Relaxed structures from a DFT study of interstitial O in amorphous In-Zn oxide (In:Zn = 5:1)

They can include metastable forms and reference structures, such as a clean host or a free molecule. Learned potentials proposed many of the starting structures, and made any amorphous part.

A periodic cell (In60O103Zn12, charge -1, net moment 1 μB), relaxed in HSE06:
175
Lattice="13.2354 0 0 0 13.2354 0 0 0 13.2354" pbc="T T T"
O 3.407 4.338 0.087
O 10.934 2.951 0.317
Zn 0 6.127 0.323
In 13.002 2.852 0.404
O 8.073 7.927 0.391
O 0.456 11.301 0.445
O 4.893 7.159 0.588
In 7.507 12.969 0.622
In 6.758 6.141 0.676
O 8.211 1.704 0.816
O 2.626 12.21 0.8
O 5.467 12.655 0.798
O 11.06 10.305 1.045
O 0.173 0.841 1.053
O 6.589 4.03 1.12
O 11.296 6.045 1.062
O 1.52 6.342 1.401
In 11.281 8.277 1.429
O 2.144 9.237 1.391
O 3.575 1.743 1.531
In 4.294 9.009 1.485
In 11.905 12.363 1.523
Zn 2.462 4.732 1.737
Zn 4.933 3.199 1.794
O 6.358 9.595 1.805
O 0.994 3.444 1.979
In 4.204 13.04 2.42
In 7.797 2.92 2.494
In 7.986 8.397 2.489
In 1.813 11.116 2.481
In 1.636 1.483 2.645
O 7.823 12.249 2.567
O 10.683 0.31 2.665
O 4.088 4.641 2.808
O 6.806 6.646 2.809
O 9.841 7.588 2.784
O 4.004 10.735 2.828
In 10.514 5.48 2.88
In 1.468 7.727 2.872
O 11.648 3.779 3.241
O 8.688 4.63 3.24
O 12.588 8.153 3.158
O 13.069 11.742 3.18
O 3.639 7.907 3.333
In 6.391 11.016 3.427
O 2.372 12.964 3.434
O 5.886 2.564 3.572
In 4.848 6.301 3.681
O 13.087 1.62 3.933
In 10.887 1.989 3.939
O 8.719 1.768 4
In 9.422 12.509 3.962
In 0.34 3.756 4.054
O 1.478 9.534 4.071
O 2.383 2.748 4.227
O 7.752 9.499 4.229
In 12.432 10.029 4.225
O 10.408 10.688 4.242
O 5.367 12.909 4.238
O 0.816 5.929 4.296
Zn 4.159 3.486 4.503
In 8.005 5.946 4.676
In 6.876 1.097 4.839
In 3.448 9.524 4.773
O 10.664 5.825 4.943
In 12.905 13.076 4.962
In 12.319 6.98 5.092
O 5.389 10.24 5.102
O 6.087 6.598 5.341
O 10.865 0.275 5.352
O 3.745 5.272 5.42
O 7.934 12.582 5.506
In 9.421 9.504 5.649
O 11.62 8.79 5.801
O 8.559 7.597 5.912
In 6.438 8.615 5.923
O 13.142 11.183 5.906
Zn 4.822 11.932 5.918
Zn 2.118 2.074 6.022
O 11.17 2.878 6.2
O 0.753 3.681 6.234
In 1.776 5.533 6.183
Zn 10.201 4.511 6.34
O 1.091 0.531 6.377
O 4.139 8.198 6.403
O 6.579 2.216 6.538
O 8.216 4.869 6.471
O 3.163 10.891 6.471
O 0.139 6.666 6.877
O 3.674 2.634 6.98
In 10.228 1.209 7.115
In 4.763 6.212 7.05
O 7.509 9.841 7.123
In 1.528 11.949 7.147
In 12.109 10.023 7.441
O 10.094 10.549 7.413
In 7.823 11.836 7.503
O 5.582 12.627 7.586
In 5.182 1.451 7.845
In 12.827 2.782 7.754
In 8.487 6.682 7.801
Zn 3.634 9.364 7.839
In 7.287 3.637 7.944
O 10.384 5.697 7.951
O 2.789 5.799 7.988
O 6.356 7.306 8.078
O 12.012 0.926 8.18
O 8.982 0.096 8.288
O 9.293 2.869 8.382
O 5.345 4.652 8.443
In 12.182 6.452 8.523
O 0.014 11.349 8.536
In 3.335 3.802 8.81
O 11.659 8.54 8.937
O 2.685 12.315 8.95
O 1.329 2.67 9.081
Zn 6.864 9.12 9.135
O 2.3 8.991 9.202
O 4.958 9.889 9.24
Zn 4.641 11.81 9.165
O 6.711 1.981 9.335
O 12.204 4.169 9.262
O 8.758 8.039 9.332
O 7.952 5.222 9.363
In 9.774 9.829 9.396
O 7.861 10.871 9.511
O 3.989 1.868 9.598
In 9.985 4.391 9.679
In 2.171 6.912 9.776
In 2.131 0.9 9.922
In 8.702 1.428 9.902
In 11.819 12.996 9.894
In 6.131 6.171 9.96
In 1.316 10.814 10.032
O 0.146 6.618 10.192
O 4.279 7.034 10.31
O 10.713 11.355 10.448
O 2.513 4.857 10.538
O 10.67 1.261 10.714
In 0.585 4.04 10.71
Zn 5.578 1.204 10.786
O 5.449 12.462 10.839
O 0.523 12.945 10.763
In 3.968 9.05 10.93
O 10.515 6.036 11
Zn 7.408 11.972 10.958
O 6.841 8.14 11.112
In 12.074 8.124 11.059
O 0.011 9.803 11.236
O 8.928 3.182 11.328
In 8.78 7.269 11.459
O 10.156 8.899 11.598
O 2.679 10.678 11.582
O 7.999 0.426 11.691
O 3.036 0.475 11.838
O 5.902 5.319 11.866
O 2.465 7.735 11.906
O 1.217 2.409 12.08
O 5.442 2.33 12.285
In 7.107 3.591 12.32
In 3.849 6.061 12.298
O 12.777 4.625 12.431
In 10.225 10.886 12.447
In 4.17 11.958 12.505
In 9.862 1.411 12.655
In 3.37 2.402 12.679
O 4.855 9.885 12.703
O 8.046 11.12 12.714
In 1.176 13.14 12.74
In 10.501 4.825 12.755
O 8.475 5.455 12.782
In 1.239 9.274 12.794
In 6.851 9.406 12.877
O 12.728 7.97 13.116
O 10.764 12.801 13.085

A periodic cell (In60O103Zn12, charge -2), relaxed in r2SCAN:
175
Lattice="13.2354 0 0 0 13.2354 0 0 0 13.2354" pbc="T T T"
O 3.445 4.333 0.106
In 13.084 2.773 0.268
O 10.998 2.91 0.326
Zn 13.216 6.098 0.347
O 8.095 7.912 0.38
O 4.884 7.173 0.57
O 0.336 11.182 0.584
In 7.605 12.964 0.641
In 6.748 6.142 0.674
O 8.226 1.755 0.784
O 5.579 12.682 0.846
O 2.86 12.206 0.897
O 0.267 0.799 0.963
O 11.273 6.031 1.047
O 6.578 4.038 1.134
O 10.814 10.239 1.122
O 1.532 6.334 1.365
In 11.225 8.245 1.433
O 2.163 9.207 1.392
O 3.592 1.764 1.537
In 4.292 9.014 1.492
In 11.89 12.244 1.493
Zn 2.462 4.723 1.733
Zn 4.919 3.217 1.763
O 6.369 9.601 1.782
O 1.001 3.429 1.91
In 1.768 11.125 2.408
In 4.2 13.045 2.416
In 7.782 2.908 2.5
In 8.004 8.429 2.48
O 10.697 0.288 2.617
In 1.638 1.458 2.6
O 7.835 12.249 2.603
O 4.082 4.645 2.802
O 6.809 6.664 2.805
O 9.813 7.538 2.846
In 10.506 5.449 2.871
In 1.473 7.712 2.866
O 4.043 10.702 2.888
O 12.571 8.13 3.14
O 11.661 3.777 3.22
O 8.677 4.608 3.244
O 13.038 11.749 3.223
O 3.635 7.904 3.352
In 6.352 11.024 3.428
O 2.335 12.944 3.47
O 5.877 2.571 3.591
In 4.855 6.299 3.686
O 13.1 1.622 3.901
In 10.907 1.969 3.896
O 8.728 1.743 3.994
In 0.365 3.754 4.002
In 9.445 12.498 3.961
O 1.455 9.532 4.063
O 2.402 2.746 4.194
O 7.733 9.515 4.234
In 12.457 10.014 4.246
O 10.421 10.669 4.247
O 0.828 5.932 4.251
O 5.346 12.922 4.266
Zn 4.188 3.467 4.488
In 8.03 5.977 4.654
In 6.878 1.087 4.849
In 3.435 9.566 4.77
In 12.946 13.072 4.943
O 10.64 5.8 4.95
In 12.3 6.968 5.057
O 5.391 10.277 5.168
O 10.889 0.253 5.331
O 3.765 5.255 5.415
O 6.095 6.609 5.352
O 7.957 12.591 5.535
In 9.42 9.522 5.668
O 11.618 8.777 5.814
O 8.564 7.611 5.91
In 6.434 8.629 5.933
O 13.181 11.18 5.945
Zn 4.792 11.97 5.939
Zn 2.141 2.094 5.994
In 1.791 5.544 6.149
O 11.167 2.859 6.16
O 0.76 3.696 6.187
Zn 10.179 4.473 6.33
O 1.057 0.607 6.41
O 4.11 8.216 6.414
O 8.202 4.867 6.456
O 3.145 10.936 6.499
O 6.587 2.196 6.561
O 0.164 6.697 6.836
O 3.691 2.651 6.961
In 10.216 1.184 7.085
In 4.76 6.229 7.053
O 7.54 9.832 7.14
In 1.516 12.021 7.202
O 10.117 10.57 7.427
In 12.133 10.018 7.456
In 7.792 11.841 7.524
O 5.574 12.625 7.615
In 12.848 2.752 7.696
In 8.478 6.681 7.79
Zn 3.638 9.409 7.84
In 5.163 1.454 7.872
In 7.282 3.641 7.947
O 10.371 5.692 7.915
O 2.782 5.815 7.979
O 6.348 7.333 8.083
O 12.004 0.92 8.167
O 8.998 0.075 8.31
O 9.296 2.863 8.355
O 5.347 4.666 8.453
In 12.189 6.434 8.464
O 13.186 11.42 8.58
In 3.335 3.817 8.812
O 11.672 8.504 8.922
O 1.342 2.742 9.023
O 2.655 12.386 9.004
O 12.19 4.175 9.196
O 2.285 9.055 9.197
Zn 6.841 9.122 9.158
Zn 4.587 11.847 9.192
O 8.756 8.027 9.33
O 4.939 9.927 9.261
O 6.716 1.998 9.357
O 7.961 5.226 9.378
In 9.772 9.818 9.394
O 7.84 10.859 9.525
O 3.968 1.891 9.64
In 10.008 4.389 9.656
In 2.183 6.961 9.754
In 8.728 1.431 9.9
In 11.83 12.961 9.877
In 6.124 6.184 9.974
In 2.048 0.998 10.063
In 1.287 10.854 10.057
O 0.168 6.537 10.158
O 4.282 7.095 10.304
O 10.677 11.354 10.458
In 0.586 4.168 10.639
O 2.569 4.921 10.555
O 10.714 1.265 10.707
Zn 5.582 1.219 10.795
O 5.469 12.486 10.831
O 0.502 12.924 10.841
O 10.553 6.05 10.995
In 3.906 9.106 10.957
Zn 7.426 11.994 10.951
In 12.055 8.042 11.051
O 6.837 8.129 11.102
O 13.213 9.749 11.187
O 8.99 3.2 11.325
In 8.779 7.24 11.453
O 10.146 8.874 11.573
O 8.017 0.443 11.684
O 2.604 10.766 11.67
O 3.033 0.453 11.897
O 1.289 2.497 11.887
O 5.899 5.313 11.875
O 2.42 7.775 11.898
O 5.462 2.317 12.309
In 7.137 3.57 12.337
In 3.811 6.07 12.282
O 12.773 4.625 12.41
In 10.19 10.835 12.447
In 4.271 12.003 12.553
In 9.904 1.4 12.651
In 3.369 2.396 12.672
In 10.514 4.772 12.736
O 4.852 9.908 12.695
O 8.024 11.115 12.69
O 8.482 5.426 12.786
In 1.136 9.315 12.844
In 1.27 12.788 12.826
In 6.848 9.393 12.863
O 12.691 7.941 13.12
O 10.659 12.751 13.12

A periodic cell (In60O103Zn12, charge -2), relaxed in HSE06:
175
Lattice="13.2354 0 0 0 13.2354 0 0 0 13.2354" pbc="T T T"
O 3.411 4.358 0.072
In 13.087 2.783 0.268
O 11.005 2.912 0.273
Zn 13.222 6.111 0.351
O 8.074 7.911 0.389
O 4.898 7.178 0.571
O 0.355 11.203 0.584
In 6.757 6.14 0.673
In 7.607 12.943 0.655
O 8.257 1.702 0.827
O 5.582 12.685 0.832
O 2.872 12.2 0.875
O 0.286 0.818 0.955
O 6.604 4.029 1.11
O 11.278 6.02 1.071
O 10.842 10.227 1.099
O 1.516 6.337 1.407
In 11.241 8.243 1.448
O 2.165 9.212 1.391
O 3.595 1.775 1.531
In 4.292 9.016 1.489
In 11.891 12.217 1.491
Zn 2.461 4.721 1.724
Zn 4.948 3.208 1.782
O 6.363 9.591 1.788
O 0.985 3.432 1.922
In 1.777 11.131 2.397
In 4.203 13.041 2.393
In 7.8 2.91 2.492
In 7.988 8.407 2.485
In 1.636 1.47 2.599
O 7.855 12.206 2.6
O 10.722 0.24 2.653
O 4.096 4.649 2.794
O 6.799 6.649 2.805
O 9.809 7.539 2.817
In 10.5 5.45 2.889
In 1.474 7.727 2.874
O 4.038 10.698 2.878
O 12.577 8.139 3.158
O 13.046 11.73 3.223
O 11.632 3.761 3.256
O 8.67 4.618 3.253
O 3.638 7.905 3.347
In 6.36 11.013 3.42
O 2.347 12.952 3.423
O 5.901 2.575 3.576
In 4.848 6.305 3.683
O 13.096 1.613 3.901
In 10.905 1.94 3.89
O 8.734 1.746 3.983
In 0.344 3.743 4.011
In 9.445 12.479 3.974
O 1.47 9.532 4.061
O 2.383 2.749 4.196
O 7.733 9.493 4.231
O 5.364 12.924 4.235
O 0.813 5.916 4.277
In 12.461 10.011 4.259
O 10.421 10.662 4.279
Zn 4.161 3.484 4.481
In 8.006 5.962 4.669
In 6.886 1.096 4.84
In 3.444 9.566 4.761
In 12.935 13.061 4.933
O 10.659 5.809 4.951
In 12.313 6.967 5.077
O 5.394 10.273 5.145
O 10.891 0.269 5.346
O 6.086 6.616 5.344
O 3.752 5.271 5.41
O 7.954 12.601 5.529
In 9.416 9.502 5.672
O 11.637 8.772 5.822
O 8.56 7.598 5.914
In 6.433 8.633 5.926
O 13.165 11.177 5.945
Zn 4.802 11.968 5.917
Zn 2.119 2.088 6.001
O 11.175 2.87 6.221
O 0.751 3.678 6.2
In 1.776 5.522 6.161
Zn 10.189 4.492 6.339
O 1.08 0.555 6.365
O 4.131 8.225 6.407
O 6.571 2.211 6.544
O 8.203 4.87 6.465
O 3.146 10.93 6.487
O 0.143 6.654 6.857
O 3.675 2.647 6.967
In 4.753 6.235 7.043
In 10.246 1.188 7.114
O 7.534 9.846 7.118
In 1.516 11.998 7.192
O 10.114 10.545 7.428
In 12.124 10.021 7.457
In 7.8 11.848 7.512
O 5.564 12.642 7.598
In 12.832 2.778 7.734
In 8.473 6.682 7.797
Zn 3.639 9.406 7.837
In 5.162 1.465 7.857
In 7.279 3.639 7.943
O 10.366 5.7 7.941
O 2.785 5.825 7.967
O 6.345 7.33 8.079
O 12.021 0.925 8.201
O 8.984 0.095 8.291
O 9.284 2.869 8.38
O 5.337 4.673 8.439
In 12.176 6.444 8.491
O 13.213 11.387 8.572
In 3.328 3.817 8.802
O 11.673 8.517 8.932
O 1.335 2.727 9.035
O 2.646 12.383 8.995
O 12.191 4.186 9.227
O 2.297 9.041 9.206
Zn 6.846 9.13 9.154
Zn 4.589 11.852 9.181
O 6.707 1.995 9.335
O 8.759 8.036 9.322
O 4.937 9.929 9.265
O 7.941 5.23 9.367
In 9.77 9.824 9.396
O 7.85 10.873 9.51
O 3.961 1.889 9.616
In 9.983 4.394 9.666
In 2.183 6.956 9.759
In 8.711 1.429 9.902
In 11.834 12.969 9.908
In 6.116 6.193 9.96
In 2.058 0.991 10.057
In 1.302 10.854 10.055
O 0.162 6.578 10.164
O 4.281 7.094 10.319
O 2.547 4.923 10.517
O 10.698 11.343 10.463
O 10.683 1.242 10.715
In 0.59 4.159 10.654
Zn 5.566 1.234 10.783
O 5.458 12.494 10.829
O 0.51 12.929 10.844
O 10.53 6.027 10.998
In 3.903 9.107 10.952
Zn 7.409 11.988 10.955
O 6.859 8.129 11.103
In 12.072 8.083 11.052
O 0.007 9.761 11.2
O 8.947 3.19 11.318
In 8.785 7.245 11.45
O 10.152 8.872 11.571
O 8.014 0.437 11.683
O 2.623 10.763 11.653
O 3.031 0.469 11.896
O 1.291 2.51 11.902
O 5.904 5.336 11.864
O 2.431 7.778 11.905
O 5.447 2.354 12.283
In 7.117 3.604 12.303
In 3.829 6.091 12.287
O 12.787 4.634 12.417
In 10.181 10.837 12.448
In 4.271 12.001 12.543
In 9.886 1.392 12.652
In 3.367 2.409 12.681
In 10.522 4.791 12.748
O 4.858 9.904 12.687
O 8.02 11.101 12.688
O 8.491 5.441 12.78
In 1.149 9.321 12.848
In 1.278 12.808 12.83
In 6.842 9.382 12.867
O 12.69 7.953 13.123
O 10.65 12.745 13.136

A periodic cell (In60O102Zn12), relaxed in r2SCAN:
174
Lattice="13.2354 0 0 0 13.2354 0 0 0 13.2354" pbc="T T T"
O 3.438 4.339 0.019
O 10.902 2.986 0.291
Zn 13.231 6.2 0.286
In 12.976 2.937 0.433
O 8.133 7.979 0.363
O 4.886 7.162 0.528
In 6.79 6.221 0.63
O 0.701 11.443 0.594
In 7.488 13.003 0.611
O 8.289 1.691 0.765
O 5.415 12.707 0.866
O 11.261 6.097 1.022
O 11.011 10.328 1.038
O 0.118 0.935 1.079
O 6.695 4.12 1.074
Zn 4.899 3.455 1.227
O 1.565 6.34 1.298
O 3.538 1.978 1.379
In 11.229 8.299 1.431
O 2.152 9.216 1.37
In 4.295 8.951 1.463
In 11.997 12.271 1.527
Zn 2.475 4.728 1.693
O 6.373 9.617 1.737
O 1.003 3.509 2.022
In 7.771 2.884 2.423
In 1.896 11.108 2.436
O 10.619 0.233 2.515
In 4.57 0.509 2.521
In 7.997 8.482 2.47
In 1.634 1.51 2.554
O 7.682 12.354 2.613
O 4.18 4.642 2.669
In 10.483 5.459 2.821
O 6.807 6.717 2.783
In 1.463 7.688 2.82
O 3.998 10.587 2.816
O 2.637 12.993 2.815
O 9.818 7.612 2.859
O 11.634 3.748 3.118
O 12.593 8.124 3.121
O 8.649 4.612 3.19
O 13.184 11.818 3.246
O 5.818 2.219 3.333
O 3.591 7.824 3.325
In 6.185 11.047 3.324
In 4.861 6.274 3.675
In 10.874 1.932 3.762
O 13.102 1.616 3.89
In 9.409 12.433 3.885
O 8.717 1.798 3.965
O 1.466 9.522 4.044
In 0.282 3.732 4.062
O 10.517 10.671 4.097
O 2.549 2.535 4.219
Zn 4.229 3.408 4.191
O 0.838 5.89 4.248
O 7.773 9.626 4.207
In 12.555 10.03 4.208
O 5.337 12.889 4.359
In 8.02 5.986 4.602
In 6.945 1.014 4.839
In 3.419 9.448 4.78
O 10.646 5.81 4.888
In 12.326 6.952 5.044
In 12.889 13.104 5.014
O 5.353 10.187 5.07
O 10.841 0.287 5.243
O 6.085 6.621 5.328
O 3.805 5.105 5.381
In 9.55 9.433 5.454
O 8.053 12.591 5.54
O 11.655 8.781 5.768
O 8.545 7.645 5.871
In 6.486 8.634 5.867
O 13.138 11.181 5.936
Zn 2.247 2.068 6.046
Zn 4.849 11.836 5.992
O 11.205 2.92 6.135
In 1.82 5.518 6.14
O 0.846 3.624 6.168
O 1.196 0.496 6.287
Zn 10.17 4.506 6.288
O 6.48 2.287 6.418
O 8.191 4.892 6.403
O 4.002 8.124 6.414
O 3.166 10.857 6.497
O 0.137 6.608 6.835
In 10.188 1.244 6.999
In 4.751 6.181 7.023
In 1.55 11.948 7.175
O 7.222 9.847 7.277
O 9.984 10.493 7.311
In 12.071 10.059 7.426
O 3.508 2.27 7.477
In 7.943 11.747 7.493
O 5.649 12.565 7.613
In 12.818 2.816 7.69
In 5.281 1.357 7.815
In 8.443 6.692 7.758
In 7.239 3.676 7.877
O 10.346 5.723 7.872
Zn 3.63 9.338 7.853
O 12.017 0.918 8.012
O 2.776 5.758 7.986
O 6.318 7.268 8.064
O 9.023 0.098 8.259
O 9.236 2.878 8.279
O 5.309 4.614 8.441
In 12.146 6.468 8.479
O 13.21 11.403 8.544
O 11.644 8.571 8.902
In 3.325 3.829 8.964
O 2.718 12.39 8.988
O 1.251 2.738 9.083
Zn 6.796 9.149 9.14
O 12.146 4.207 9.199
O 2.238 9.063 9.197
Zn 4.663 11.82 9.182
O 6.639 1.979 9.314
O 7.926 5.21 9.329
O 8.727 8.019 9.308
O 4.898 9.909 9.286
In 9.758 9.797 9.381
In 9.965 4.415 9.611
O 7.877 10.864 9.552
In 2.131 6.97 9.734
In 11.793 13.007 9.743
In 8.725 1.456 9.842
In 2.081 0.966 9.927
In 6.107 6.198 9.947
In 1.299 10.874 10.055
O 0.114 6.636 10.161
O 3.787 2.148 10.28
O 4.239 7.072 10.282
O 10.665 11.401 10.345
O 10.71 1.308 10.627
O 2.441 4.957 10.605
In 0.507 4.088 10.677
O 0.482 12.991 10.667
O 5.477 12.56 10.832
Zn 5.642 1.297 10.886
O 10.544 6.096 10.931
Zn 7.477 12.034 10.927
In 12.078 8.148 11.04
In 3.919 9.085 10.973
O 6.814 8.18 11.099
O 8.979 3.219 11.241
O 13.15 9.924 11.255
In 8.784 7.303 11.405
O 10.151 8.952 11.541
O 8.034 0.487 11.639
O 2.648 10.749 11.662
O 5.873 5.325 11.836
O 2.399 7.82 11.894
O 1.12 2.404 12.026
O 2.882 0.314 12.143
In 7.184 3.66 12.249
In 3.767 6.109 12.249
In 3.312 2.415 12.441
O 12.756 4.685 12.427
In 10.32 10.935 12.378
O 5.549 2.335 12.473
In 4.244 12.002 12.477
In 9.958 1.368 12.609
In 10.507 4.859 12.682
O 8.479 5.507 12.69
O 4.879 9.956 12.698
O 8.1 11.207 12.72
In 0.892 13.188 12.677
In 1.158 9.421 12.829
In 6.899 9.472 12.831
O 11.087 12.823 12.928
O 12.704 8.031 13.113
